Relaxed structures: amorphous SiO2/HfO2 with an oxide layer of 75% Be and 25% Tl

Each slab has the added oxide between SiO2 below and HfO2 above. Learned potentials melted, quenched and relaxed it. DFT then relaxed only its middle, for up to 12 steps.

A slab (Be6Hf24O103Si24Tl2), relaxed in r2SCAN:
159
Lattice="10.5 0 0 0 10.5 0 0 0 28" pbc="T T F"
O 4.816 9.271 5.253
O 5.303 1.534 5.379
O 2.946 6.941 5.476
O 7.318 10.379 5.464
O 1.127 8.597 5.567
O 5.71 4.229 5.68
Si 5.718 0.02 5.826
O 1.994 0.681 5.896
O 0.053 6.23 6.043
O 5.503 6.865 5.961
Si 4.252 7.87 5.969
O 3.381 3.003 6.227
O 7.854 5.862 6.179
Si 1.434 7.113 6.162
O 9.991 10.393 6.17
O 0.699 2.908 6.336
Si 5.011 2.874 6.261
Si 1.025 9.971 6.395
Si 8.499 0.38 6.476
O 8.59 2.023 6.454
Si 6.28 5.552 6.467
Si 2.096 2.129 6.652
Si 9.253 5.872 7.011
Si 9.8 2.844 7.183
O 5.594 0.103 7.45
O 3.852 8.416 7.435
O 9.397 4.352 7.55
O 5.571 2.79 7.806
O 1.685 7.072 7.781
O 1.512 9.627 7.925
O 8.112 10.235 7.919
O 6.005 5.307 8.068
O 2.183 1.842 8.257
O 9.069 6.907 8.274
Si 2.499 8.381 8.317
O 10.091 1.973 8.52
Si 6.66 10.375 8.632
Si 5.738 3.947 8.944
Si 1.004 1.875 9.37
O 6.251 8.908 9.354
O 4.347 4.382 9.684
O 6.649 0.983 9.758
Si 9.285 7.564 9.771
O 2.555 8.293 9.916
O 9.514 9.124 9.855
O 6.759 3.526 10.118
O 0.933 0.565 10.232
O 1.323 3.237 10.268
O 0.173 6.969 10.528
O 7.863 7.191 10.571
Be 10.25 10.197 10.595
Si 6.401 7.953 10.689
Si 6.884 2.09 10.897
Si 4.07 5.436 10.851
O 5.225 6.61 10.91
O 2.588 5.999 11.004
Si 1.69 7.379 10.964
O 8.167 1.891 11.772
Si 1.771 3.417 11.809
O 5.549 1.851 11.88
O 3.456 3.833 11.971
O 6.301 8.953 11.95
O 9.967 10.453 12.122
O 1.78 8.115 12.399
O 1.588 1.959 12.473
Be 4.276 2.546 12.512
O 0.856 4.429 12.65
Be 8.677 0.834 12.821
Si 0.557 0.835 13.007
Hf 5.639 0.051 13.096
O 3.975 9.452 13.152
Tl 9.051 8.036 13.344
Si 2.483 9.058 13.568
O 3.923 1.632 13.669
O 7.589 0.202 13.788
O 9.864 1.523 13.845
O 1.47 10.303 13.823
Si 0.516 4.762 14.218
O 0.265 6.328 14.322
Tl 3.699 6.126 14.458
Be 9.15 2.58 14.616
O 9.699 3.973 14.792
O 2.518 8.361 15.015
O 5.683 0.742 15.094
Si 4.35 1.686 15.244
O 1.798 4.373 15.155
Be 7.298 0.875 15.331
O 4.732 3.234 15.534
O 8.031 2.357 15.615
Be 0.16 6.798 15.795
O 10.081 8.308 15.8
O 3.443 0.979 16.401
O 7.544 0.031 16.743
O 10.074 5.523 16.825
Hf 1.597 8.983 16.767
O 0.162 0.194 16.904
Hf 8.839 3.857 16.925
O 1.416 6.884 16.873
O 3.731 5.637 16.956
O 7.023 4.89 17.054
Hf 1.817 4.574 17.177
Hf 9.11 9.325 17.212
Hf 5.085 4.087 17.302
O 0.369 3.129 17.518
O 3.197 3.249 17.965
O 3.086 8.724 17.993
O 5.624 2.353 18.076
O 8.476 7.631 18.056
O 5.603 7.624 18.187
O 8.56 2.447 18.336
Hf 3.695 1.27 18.418
O 0.292 8.608 18.354
Hf 7.059 1.021 18.491
Hf 0.006 1.404 18.491
Hf 10.434 6.67 18.541
Hf 3.812 6.988 18.518
Hf 7.058 6.341 18.57
O 8.886 0.014 19.018
O 5.292 0.091 19.04
O 1.853 0.617 18.956
O 1.725 5.558 19.008
O 5.282 5.232 19.072
O 8.854 5.277 19.063
O 0.078 1.329 20.669
O 3.578 1.333 20.663
O 7.073 1.33 20.665
O 0.075 6.579 20.674
O 3.58 6.583 20.671
O 7.075 6.58 20.674
O 0.078 4.052 20.864
O 3.572 4.056 20.866
O 7.074 4.055 20.865
O 0.075 9.303 20.86
O 3.574 9.308 20.869
O 7.076 9.302 20.864
Hf 1.825 5.168 21.158
Hf 5.324 5.17 21.159
Hf 8.827 5.169 21.156
Hf 1.824 10.419 21.15
Hf 5.326 10.417 21.151
Hf 8.825 10.418 21.15
Hf 7.073 2.582 22.249
Hf 0.075 2.583 22.252
Hf 3.575 2.58 22.251
Hf 0.075 7.835 22.253
Hf 3.575 7.833 22.255
Hf 7.076 7.831 22.256
O 1.833 1.287 22.623
O 5.327 1.287 22.623
O 8.818 1.29 22.621
O 1.831 6.54 22.627
O 5.325 6.537 22.633
O 8.827 6.539 22.629
O 1.823 3.727 22.684
O 5.321 3.727 22.679
O 8.827 3.729 22.676
O 1.821 8.98 22.678
O 5.326 8.977 22.677
O 8.826 8.981 22.677

A slab (Be6Hf24O103Si24Tl2), relaxed in r2SCAN:
159
Lattice="10.5 0 0 0 10.5 0 0 0 28" pbc="T T F"
O 3.835 1.949 5.348
O 5.42 7.312 5.347
O 4.566 9.791 5.43
O 7.179 9.641 5.508
O 4.214 4.76 5.595
O 2.009 0.063 5.781
O 0.617 8.298 5.838
O 9.753 10.49 5.84
O 2.869 7.014 5.886
Si 5.799 8.831 5.913
Si 3.579 0.453 5.991
O 0.619 5.64 5.974
Si 4.319 6.324 6.09
O 7.817 1.751 6.197
Si 3.627 3.347 6.194
Si 8.202 0.136 6.32
Si 0.658 9.84 6.336
O 2.006 3.444 6.371
Si 1.352 7.005 6.434
O 9.778 3.491 6.482
Si 0.667 4.243 6.804
Si 8.435 2.931 7.182
O 5.976 8.555 7.506
O 3.978 0.544 7.569
O 4.425 3.103 7.59
O 7.401 4.099 7.705
O 4.625 6.351 7.693
O 0.725 9.852 7.945
O 8.092 10.269 7.915
O 1.272 7.04 8.068
Si 4.677 1.736 8.428
O 0.771 4.534 8.403
O 8.822 2.155 8.549
Si 5.634 7.336 8.519
O 6.238 1.427 8.752
Si 7.788 0.97 8.963
O 6.863 6.361 8.969
Si 6.972 4.746 9.211
Si 1.45 7.639 9.546
Tl 0.942 0.693 9.755
O 3.953 2.068 9.844
O 5.677 4.006 9.901
Si 1.177 4.942 9.883
O 5.059 7.928 9.888
O 2.572 8.733 9.999
O 2.1 6.241 10.194
O 0.015 8.16 10.161
O 10.261 5.504 10.325
O 7.964 0.579 10.496
O 7.935 4.613 10.54
O 1.587 3.653 10.732
Si 3.961 8.613 10.837
Si 4.798 3.03 10.866
O 4.401 10.139 11.172
Si 9.13 5.293 11.375
Si 9.909 8.151 11.666
O 5.515 1.95 11.868
O 3.875 3.896 11.873
O 8.936 6.836 11.926
Si 8.034 0.215 12.066
O 8.995 9.413 12.103
Si 2.307 3.473 12.187
O 3.902 7.821 12.232
Si 5.09 0.458 12.377
O 2.207 1.942 12.589
O 9.627 4.347 12.612
O 0.755 8.154 12.558
O 6.56 10.306 12.72
O 8.485 1.469 12.953
O 1.736 4.442 13.326
Be 2.418 0.748 13.426
Be 8.963 3.032 13.356
O 4.029 0.4 13.664
Be 0.303 4.715 13.682
Tl 7.164 5.973 13.848
Si 3.958 7.557 13.836
O 7.581 3.541 13.988
O 1.219 10.362 13.966
O 4.249 5.971 14.062
Si 1.106 8.708 14.055
O 2.52 8.015 14.455
O 9.927 2.571 14.644
O 5.111 8.405 14.563
Hf 7.437 1.858 14.946
O 10.352 8.13 14.903
O 5.331 2.428 15.049
O 10.363 5.084 15.136
Hf 4.487 4.361 15.167
Be 6.243 9.03 15.309
O 8.817 0.299 15.584
O 6.341 0.076 15.702
Be 10.43 3.619 15.665
Hf 4.333 0.784 15.805
Hf 0.265 0.945 15.815
O 2.525 1.655 15.83
O 7.258 8.152 16.14
O 5.914 5.163 16.168
Hf 9.997 6.787 16.285
O 1.37 9.836 16.427
O 3.182 4.571 16.565
O 7.611 2.806 16.776
O 0.525 2.813 16.859
O 8.43 5.652 17.055
O 1.166 6.562 17.138
O 4.405 9.907 17.347
Hf 8.194 9.883 17.322
Be 7.86 4.243 17.365
Hf 6.651 6.656 17.364
O 4.457 2.146 17.57
Hf 2.336 2.563 17.744
O 9.588 8.387 17.68
O 9.903 0.409 17.785
O 4.625 6.937 17.823
Hf 2.77 6.012 18.009
Hf 0.821 9.526 18.213
Hf 6.252 2.442 18.316
O 7.163 0.711 18.654
O 1.986 0.826 18.725
O 7.015 4.301 18.689
O 6.766 8.175 18.697
O 2.253 4.284 18.837
O 2.503 8.061 18.8
Hf 4.596 8.76 18.788
O 0.626 2.584 20.414
O 5.872 2.6 20.413
O 0.63 6.087 20.415
O 5.875 6.09 20.413
O 0.623 9.593 20.409
O 5.873 9.588 20.406
O 3.15 2.594 20.612
O 8.4 2.594 20.608
O 3.153 6.091 20.609
O 8.405 6.088 20.602
O 3.15 9.593 20.601
O 8.397 9.589 20.612
Hf 2.035 0.842 20.895
Hf 7.288 0.842 20.894
Hf 2.037 4.342 20.9
Hf 7.284 4.343 20.898
Hf 2.038 7.843 20.892
Hf 7.286 7.837 20.894
Hf 4.621 2.594 21.999
Hf 9.871 2.589 21.996
Hf 4.622 6.093 21.998
Hf 9.87 6.088 21.996
Hf 4.621 9.592 21.989
Hf 9.873 9.589 21.994
O 0.664 0.837 22.368
O 3.474 0.841 22.42
O 5.913 0.844 22.361
O 8.724 0.843 22.422
O 0.664 4.338 22.37
O 3.473 4.345 22.429
O 5.915 4.345 22.373
O 8.723 4.342 22.424
O 0.665 7.844 22.362
O 3.474 7.846 22.419
O 5.915 7.842 22.365
O 8.724 7.835 22.422

A slab (Be6Hf24O103Si24Tl2), relaxed in r2SCAN:
159
Lattice="10.5 0 0 0 10.5 0 0 0 28" pbc="T T F"
O 3.696 0.195 5.203
O 1.957 2.213 5.241
O 0.95 10.071 5.29
O 6.264 9.827 5.403
O 7.103 7.134 5.576
O 8.821 9.131 5.586
Si 2.177 0.62 5.663
O 6.562 4.452 5.671
O 9.173 5.46 5.667
O 1.336 4.87 5.757
O 0.394 7.495 5.918
O 3.919 3.954 6.015
Si 7.304 8.705 6.031
Si 5.102 0.3 6.059
Si 2.313 3.588 6.107
Si 7.601 5.665 6.113
Si 10.387 9.056 6.074
O 5.554 1.892 6.179
Si 0.138 5.901 6.268
Si 5.445 3.518 6.473
O 2.238 0.575 7.271
O 4.855 10.169 7.544
O 6.982 8.707 7.644
O 10.259 9.547 7.617
O 2.057 3.175 7.654
O 7.612 5.646 7.736
O 0.058 5.784 7.882
O 5.776 3.847 8.063
Si 1.889 1.726 8.339
O 4.657 7.613 8.449
O 1.884 7.946 8.355
Si 5.565 8.991 8.409
O 0.335 1.472 8.735
Si 6.919 4.729 8.867
Si 10.296 10.442 8.945
Si 0.95 6.685 8.967
Si 3.201 7.469 9.247
O 8.724 0.065 9.403
O 3.022 1.528 9.441
O 8.175 3.791 9.483
O 2.393 6.019 9.536
O 5.783 9.579 9.855
O 6.127 5.219 10.217
O 10.474 7.278 10.161
O 0.642 9.78 10.162
O 4.879 2.925 10.678
O 3.321 8.289 10.656
Si 3.582 1.956 10.871
Si 8.44 0.254 10.994
Si 8.724 3.302 10.961
Si 0.006 8.627 11.13
O 9.066 1.729 11.286
O 10.237 3.936 11.271
Si 5.557 10.162 11.329
Si 5.829 4.059 11.375
O 4.274 0.634 11.546
O 6.959 0.386 11.611
O 2.243 2.493 11.63
O 9.076 9.351 11.601
O 7.352 3.628 11.862
Si 1.096 3.548 12.176
Si 3.82 8.216 12.223
O 5.322 8.878 12.286
O 2.039 4.855 12.385
O 0.706 8.283 12.527
O 4.89 4.435 12.632
O 3.904 6.685 12.598
Si 3.498 5.214 13.069
O 1.135 0.285 13.328
O 3.008 9.021 13.333
O 0.417 2.927 13.533
Be 0.176 1.334 13.739
Si 1.427 9.265 13.694
Tl 7.961 7.868 13.776
O 9.434 1.067 14.517
Tl 4.512 1.747 14.501
O 6.766 1.305 14.588
O 3.339 5.014 14.623
Be 8.163 1.982 14.671
Be 10.194 3.62 14.861
O 8.652 3.459 15.178
O 1.08 8.78 15.174
O 8.02 9.496 15.495
Be 2.268 4.893 15.642
O 0.813 4.314 15.698
Be 9.137 0.201 15.775
Be 6.977 0.331 15.805
O 8.105 1.179 16.715
O 6.033 10.146 16.935
O 9.993 10.154 16.982
Hf 7.873 3.303 17.128
O 6.212 4.733 17.123
O 2.875 4.84 17.105
O 2.915 10.039 17.107
O 6 2.312 17.172
O 2.903 7.544 17.168
O 6.352 7.601 17.238
O 9.778 7.585 17.198
Hf 1.155 8.876 17.246
O 2.86 2.31 17.258
O 9.917 2.679 17.428
Hf 8.089 8.775 17.418
Hf 1.206 3.487 17.601
Hf 4.546 8.849 17.578
Hf 4.539 3.615 17.674
O 8.376 5.011 18.293
Hf 6.33 0.916 18.648
Hf 9.731 0.976 18.598
Hf 6.392 6.12 18.618
Hf 2.802 0.847 18.721
Hf 2.82 6.255 18.692
O 0.969 5.076 18.766
Hf 9.824 6.311 18.757
O 1.04 10.287 18.812
O 8.046 10.16 18.875
O 4.563 5.064 19.037
O 4.595 10.235 19.032
O 7.953 2.287 19.109
O 4.576 7.532 19.148
O 1.123 7.581 19.095
O 1.134 2.238 19.219
O 4.562 2.284 19.217
O 8.058 7.44 19.177
O 2.812 1.115 20.824
O 6.316 1.115 20.824
O 9.815 1.114 20.825
O 2.819 6.365 20.824
O 6.321 6.365 20.82
O 9.816 6.364 20.823
O 2.82 3.642 21.024
O 6.322 3.643 21.021
O 9.819 3.642 21.022
O 2.819 8.894 21.018
O 6.318 8.892 21.015
O 9.819 8.892 21.018
Hf 1.068 2.53 21.309
Hf 4.572 2.532 21.308
Hf 8.069 2.53 21.31
Hf 1.069 7.781 21.305
Hf 4.568 7.781 21.303
Hf 8.069 7.78 21.303
Hf 2.82 5.116 22.41
Hf 6.322 5.12 22.408
Hf 9.819 5.116 22.41
Hf 2.818 10.368 22.408
Hf 6.317 10.365 22.407
Hf 9.817 10.367 22.408
O 1.066 1.162 22.782
O 4.566 1.163 22.78
O 8.067 1.163 22.785
O 1.069 3.97 22.838
O 4.573 3.973 22.835
O 8.07 3.973 22.835
O 1.07 6.412 22.779
O 4.572 6.413 22.777
O 8.069 6.416 22.781
O 1.068 9.221 22.83
O 4.569 9.221 22.831
O 8.066 9.222 22.827

A slab (Be6Hf24O103Si24Tl2), relaxed in r2SCAN:
159
Lattice="10.5 0 0 0 10.5 0 0 0 28" pbc="T T F"
O 8.274 3.358 5.328
O 6.327 1.685 5.409
O 5.627 4.313 5.643
O 10.084 5.055 5.737
O 4.597 10.316 5.769
O 1.891 0.118 5.868
Si 6.782 3.162 5.9
O 0.167 2.249 6.042
Si 9.652 3.538 6.184
O 1.067 7.062 6.19
O 9.02 7.674 6.209
O 9.786 10.264 6.169
Si 5.993 0.391 6.337
O 7.184 9.766 6.271
O 3.271 8.268 6.409
O 3.303 5.57 6.484
Si 10.114 6.482 6.547
Si 3.222 9.884 6.489
Si 0.534 0.724 6.572
Si 8.67 9.215 6.7
Si 4.653 4.762 6.909
Si 2.508 6.942 6.901
O 6.888 3.154 7.528
O 4.352 3.371 7.745
O 9.363 3.619 7.767
O 5.704 0.952 7.861
O 5.41 5.811 7.875
O 3.261 10.345 8.041
O 9.987 6.098 8.139
O 0.81 0.624 8.201
Si 5.638 2.513 8.334
O 8.748 9.251 8.321
O 2.224 7.022 8.494
Si 9.175 4.836 8.806
O 6.569 7.898 8.819
Si 2.168 0.381 9.091
O 7.698 5.417 9.07
Si 6.348 6.304 9.075
O 2.92 1.838 9.224
Si 7.572 8.988 9.511
O 5.952 2.939 9.864
Si 1.838 6.765 10.02
O 9.897 4.186 10.131
O 1.721 5.181 10.198
O 0.458 7.555 10.333
O 6.623 10.158 10.255
O 5.623 5.7 10.414
O 1.899 10.373 10.584
Si 3.195 2.346 10.713
O 8.392 8.242 10.703
Si 0.82 4.077 10.926
Si 5.431 4.138 10.911
O 3.845 3.79 10.958
O 1.606 2.659 11.095
O 2.969 7.271 11.053
O 4.253 1.176 11.267
Si 9.879 8.205 11.327
Si 5.434 0.017 11.436
O 4.653 9.115 11.65
O 10.241 9.741 11.677
Tl 8.511 1.466 12.006
Si 1.212 10.307 12.1
Si 3.44 8.233 12.246
O 6.005 3.909 12.356
O 0.618 4.449 12.492
O 8.506 4.678 12.482
O 9.94 7.364 12.699
O 6.226 0.469 12.774
O 2.149 9.14 12.762
Be 7.154 4.453 13.143
O 1.037 0.961 13.189
Si 9.782 4.427 13.376
O 3.767 7.537 13.668
Si 10.188 7.124 14.259
O 9.24 10.419 14.342
O 9.55 3.11 14.354
O 10.032 5.544 14.55
O 3.889 10.305 14.634
Tl 2.92 4.324 14.704
O 7.16 4.433 14.667
Hf 5.763 0.405 14.79
Be 8.398 9.31 14.907
Hf 0.063 1.238 15.04
O 1.035 7.676 14.98
O 6.853 9.234 15.039
Hf 2.992 8.641 15.145
O 9.084 7.873 15.182
Be 8.447 3.887 15.295
O 6.463 2.156 15.633
Be 6.12 3.724 15.569
O 1.452 2.418 16.006
O 1.066 10.152 16.237
O 9.048 1.449 16.525
O 5.088 4.37 16.484
O 4.4 8.107 16.483
Be 7.659 2.249 16.816
O 8.357 3.839 16.814
Hf 10.39 8.378 16.821
O 5.456 10.395 16.761
O 1.825 4.921 16.88
Hf 6.52 8.561 17.011
O 8.566 9.355 17.066
O 1.924 8.064 17.439
O 6.828 6.637 17.663
Hf 1.708 3.037 17.84
O 10.131 6.675 17.846
Be 3.544 8.096 17.856
O 3.209 1.468 18.128
O 7.137 1.572 18.223
Hf 8.662 5.185 18.237
Hf 5.195 5.294 18.192
Hf 1.812 10.435 18.224
Hf 8.97 0.492 18.265
O 0.417 1.449 18.425
Hf 1.739 6.071 18.38
Hf 5.251 0.733 18.459
O 3.697 6.7 18.526
O 10.482 9.436 18.725
O 3.327 4.145 18.814
O 0.03 4.235 18.77
O 3.604 9.462 18.759
O 6.636 9.481 18.795
O 6.897 4.328 18.877
O 1.701 0.14 20.419
O 5.202 0.144 20.42
O 8.692 0.144 20.42
O 1.701 5.391 20.424
O 5.202 5.395 20.425
O 8.693 5.396 20.426
O 1.704 2.865 20.614
O 5.206 2.867 20.62
O 8.703 2.868 20.618
O 1.703 8.114 20.616
O 5.204 8.117 20.62
O 8.702 8.117 20.618
Hf 3.454 3.98 20.906
Hf 6.953 3.985 20.909
Hf 10.454 3.98 20.906
Hf 3.455 9.229 20.903
Hf 6.953 9.234 20.906
Hf 10.454 9.229 20.902
Hf 1.704 1.393 22.002
Hf 5.205 1.394 22.006
Hf 8.702 1.395 22.004
Hf 1.704 6.643 22.006
Hf 5.204 6.645 22.01
Hf 8.702 6.646 22.009
O 3.453 0.099 22.374
O 6.952 0.1 22.382
O 10.451 0.099 22.372
O 3.453 2.54 22.432
O 6.955 2.542 22.432
O 10.455 2.54 22.431
O 3.453 5.349 22.379
O 10.452 5.35 22.377
O 6.951 5.351 22.387
O 3.453 7.792 22.433
O 6.955 7.793 22.434
O 10.454 7.792 22.432

A slab (Be6Hf24O103Si24Tl2), relaxed in r2SCAN:
159
Lattice="10.5 0 0 0 10.5 0 0 0 28" pbc="T T F"
O 10.432 10.447 5.007
O 2.629 0.649 5.108
O 0.204 5.222 5.105
O 7.85 9.579 5.131
O 2.8 4.302 5.225
O 0.784 2.546 5.286
O 5.471 4.987 5.337
O 8.093 5.905 5.296
O 6.049 7.687 5.49
O 9.876 7.841 5.459
O 5.212 10.276 5.504
Si 1.084 0.961 5.589
Si 1.238 4.073 5.687
Si 9.383 9.387 5.7
O 4.524 2.376 5.821
Si 6.55 6.152 5.803
Si 9.622 6.257 5.806
Si 4.257 4.004 5.92
Si 6.425 9.243 5.888
Si 4.026 0.804 5.977
O 1.032 0.646 7.177
O 1.184 4.244 7.298
O 9.28 9.691 7.306
O 6.723 6.075 7.398
O 9.85 6.064 7.425
O 3.598 0.367 7.51
O 4.113 4.438 7.478
O 6.734 9.429 7.491
Si 2.177 0.593 8.299
O 7.815 1.216 8.345
Si 0.467 5.274 8.319
Si 8.024 10.09 8.254
O 5.628 2.714 8.624
Si 4.739 4.031 8.899
Si 6.375 6.445 8.891
O 2.197 2.048 8.959
O 1.544 6.311 9.009
O 5.355 7.683 9.155
Si 6.865 2.013 9.433
O 1.934 10.006 9.469
O 10.406 4.396 9.558
O 5.653 5.165 9.555
O 7.72 6.664 9.744
O 7.985 9.433 9.716
O 3.607 3.857 10.043
O 7.703 3.145 10.254
O 6.181 0.954 10.45
Si 2.762 2.522 10.379
Si 1.923 6.679 10.559
Si 4.812 7.885 10.676
O 3.507 6.927 10.84
O 10.157 10.032 10.79
Si 1.201 9.633 10.88
O 3.723 1.432 11.026
O 1.213 8.032 11.033
O 4.517 9.432 10.996
Si 0.456 4.155 11.077
Si 8.699 9.478 11.173
O 1.488 2.921 11.271
Si 4.954 0.453 11.384
Si 7.528 6.812 11.351
O 1.31 5.489 11.495
Si 8.062 3.763 11.735
O 6.015 7.385 11.69
O 8.617 7.938 11.797
O 9.672 3.825 11.968
O 7.626 5.33 11.968
O 1.807 10.335 12.182
O 8.05 10.47 12.217
O 7.342 2.848 12.822
O 5.338 0.537 12.961
Tl 4.462 4.348 13.021
Si 1.673 0.705 13.568
O 2.898 1.782 13.614
Hf 7.321 1.038 13.716
O 0.237 1.317 13.833
Tl 10.194 6.858 14.386
O 4.777 6.533 14.745
O 2.226 10.23 14.795
Hf 4.162 0.905 14.92
O 7.563 9.646 14.853
O 7.614 6.753 14.958
Hf 6.094 8.075 15.045
O 5.992 1.735 15.181
O 8.567 1.725 15.191
Be 10.204 1.927 15.161
O 3.836 3.715 15.482
O 4.766 9.594 15.461
O 0.254 3.417 15.807
Be 7.696 5.636 15.983
O 0.152 8.821 16.032
O 6.6 4.516 16.326
Hf 4.615 5.351 16.267
Hf 8.978 9.868 16.262
O 0.132 0.859 16.421
O 2.995 1.486 16.636
Hf 2.123 3.488 16.649
O 2.312 5.449 16.552
Hf 7.203 2.457 16.696
Be 9.701 4.11 16.728
O 9.124 5.564 16.758
Hf 1.727 9.882 16.791
O 5.981 7.66 16.96
O 2.603 8.067 17.105
Be 1.932 6.691 17.396
O 8.261 0.694 17.638
O 8.889 3.173 17.625
O 8.53 8.376 17.57
O 5.803 1.931 17.94
O 4.175 6.197 18.131
Hf 4.404 8.362 18.11
Hf 10.017 1.521 18.235
Be 7.063 8.168 18.159
O 3.534 3.592 18.305
O 3.472 10.162 18.308
Hf 9.288 6.695 18.448
Hf 4.029 1.598 18.478
O 1.024 2.914 18.524
O 0.821 6.617 18.487
O 0.697 10.271 18.645
O 6.174 9.449 18.686
Be 3.946 4.929 18.983
O 7.318 6.763 19.035
O 9.899 5.148 20.133
O 4.689 8.127 20.115
O 10.045 1.364 20.309
O 4.775 4.933 20.268
O 9.973 8.128 20.251
O 4.872 1.358 20.41
O 2.138 4.862 20.412
O 2.06 8.324 20.353
O 2.078 1.206 20.498
Hf 1.237 3.07 20.64
Hf 6.064 10.019 20.645
O 7.332 4.562 20.702
Hf 1.031 6.524 20.658
Hf 0.949 10.02 20.722
Hf 6.274 6.389 20.829
O 7.308 8.414 20.873
O 7.383 0.93 21.298
Hf 6.185 2.867 21.788
Hf 3.547 8.297 21.767
Hf 8.911 4.748 21.886
Hf 3.667 4.998 21.921
Hf 8.97 8.089 21.924
Hf 3.599 1.111 22.019
Hf 9.144 1.411 22.019
O 2.824 3.075 22.09
O 10.408 3.074 22.165
O 10.217 6.5 22.227
O 4.896 6.827 22.203
O 4.843 9.834 22.215
O 7.777 6.44 22.346
O 2.404 6.615 22.256
O 2.293 9.957 22.328
O 9.816 9.985 22.372
O 7.995 3.02 22.727
O 5.356 4.353 22.707
O 5.125 1.801 23.027

A slab (Be6Hf24O103Si24Tl2), relaxed in r2SCAN:
159
Lattice="10.5 0 0 0 10.5 0 0 0 28" pbc="T T F"
O 8.019 7.15 5.284
O 6.321 9.27 5.389
O 5.318 6.712 5.535
O 8.17 0.663 5.739
O 4.869 4.063 5.676
O 5.598 1.404 5.911
O 0.346 6.641 5.931
Si 6.573 7.713 5.862
O 3.066 2.214 6.089
Si 6.651 0.181 6.176
O 2.818 5.676 6.182
O 0.367 1.914 6.327
Si 4.449 5.534 6.276
Si 9.285 6.987 6.322
Si 4.62 2.615 6.409
O 8.524 3.012 6.508
Si 9.27 1.555 6.604
O 1.88 10.378 6.654
Si 1.857 1.486 6.886
Si 1.638 6.504 6.933
O 9.398 8.479 6.974
O 8.886 5.684 7.204
O 2.342 7.92 7.252
O 6.735 7.722 7.481
Si 8.494 4.187 7.621
O 6.513 10.289 7.774
O 9.37 0.597 7.927
O 4.791 5.529 7.871
Si 1.972 9.331 7.887
O 4.869 2.918 8.01
Si 9.541 9.507 8.23
O 7.057 4.287 8.321
O 1.124 5.967 8.399
O 2.27 1.735 8.474
O 9.59 3.572 8.649
Si 6.81 8.898 8.591
Si 5.484 4.293 8.666
O 0.569 9.319 8.724
O 3.149 9.835 8.879
O 8.334 9.03 9.207
Si 2.749 0.748 9.678
O 5.755 8.314 9.655
Si 1.735 6.423 9.892
O 3.195 7.216 9.93
O 5.106 4.324 10.204
Si 9.338 3.581 10.265
O 7.935 2.713 10.399
O 0.67 7.514 10.434
O 1.374 0.389 10.585
Be 0.896 9.133 10.604
O 3.945 1.106 10.67
Si 4.592 7.765 10.662
O 6.496 0.474 10.91
O 0.067 2.693 10.921
O 9.166 5.017 10.914
O 1.728 5.203 10.935
O 9.149 0.513 11.023
Si 7.782 1.388 11.308
Si 0.097 1.167 11.441
O 4.362 9.156 11.495
Si 5.005 0.184 11.579
O 5.097 6.513 11.57
Si 5.05 4.869 11.737
Be 10.322 7.721 11.786
O 0.364 9.124 11.983
Be 8.892 5.635 12.288
O 3.626 4.385 12.429
Si 2.141 5.078 12.521
O 6.183 4.176 12.6
O 9.166 7.153 12.576
O 7.908 2.012 12.835
O 0.236 0.974 13.031
Be 7.541 3.626 12.992
O 5.151 0.593 13.093
O 2.408 6.567 13.166
Be 0.379 9.846 13.328
Be 8.484 8.362 13.412
O 1.034 4.458 13.501
O 8.607 4.644 13.471
O 7.024 8.682 13.594
O 9.503 9.427 14.092
O 1.5 9.526 14.356
Hf 9.035 1.013 14.53
Tl 4.339 2.727 14.627
Hf 5.984 9.893 14.686
Si 2.22 6.624 14.795
Hf 10.028 4.755 14.974
O 0.624 6.862 15.117
O 7.226 0.782 15.218
O 9.748 2.725 15.202
O 4.022 10.453 15.236
O 3.228 7.89 15.266
Si 2.783 9.505 15.317
O 2.873 5.432 15.674
Hf 0.063 8.768 16.01
O 9.967 0.327 16.258
O 8.674 5.708 16.308
O 5.754 6.116 16.322
O 8.668 8.547 16.512
O 5.906 8.885 16.454
O 1.975 9.677 16.715
O 0.287 4.343 16.791
Hf 4.017 6.609 17.063
Hf 7.276 7.11 17.052
Hf 0.075 2.077 17.301
O 2.035 7.004 17.641
O 1.832 2.792 17.931
O 8.912 2.866 17.971
O 0.123 8.689 18.092
Tl 5.631 3.367 18.213
Hf 1.829 4.75 18.186
Hf 9.054 4.774 18.179
Hf 5.529 9.694 18.348
Hf 8.84 9.751 18.338
O 4.171 8.102 18.403
O 3.778 5.257 18.528
Hf 2.213 8.847 18.534
O 7.246 8.405 18.645
O 7.16 0.461 18.698
O 7.361 5.747 18.651
O 3.75 0.094 18.757
O 10.43 0.699 18.786
O 0.181 5.65 18.904
O 1.959 4.463 20.429
O 5.455 4.465 20.432
O 8.964 4.467 20.431
O 1.955 9.714 20.424
O 5.465 9.716 20.425
O 8.959 9.717 20.424
O 1.963 1.743 20.612
O 5.458 1.743 20.618
O 8.96 1.742 20.618
O 1.96 6.989 20.622
O 5.46 6.991 20.62
O 8.958 6.992 20.62
Hf 0.211 0.624 20.905
Hf 3.709 0.625 20.903
Hf 7.209 0.626 20.906
Hf 0.209 5.873 20.914
Hf 3.709 5.872 20.915
Hf 7.208 5.875 20.912
Hf 1.962 3.207 22.01
Hf 5.458 3.208 22.013
Hf 8.962 3.208 22.011
Hf 1.959 8.458 22.009
Hf 5.46 8.46 22.008
Hf 8.959 8.463 22.009
O 0.213 2.058 22.431
O 3.709 2.055 22.438
O 7.209 2.061 22.434
O 0.214 4.501 22.389
O 3.705 4.499 22.388
O 7.21 4.502 22.383
O 0.207 7.311 22.437
O 3.712 7.309 22.44
O 7.208 7.312 22.438
O 3.707 9.749 22.371
O 0.208 9.753 22.38
O 7.211 9.755 22.381
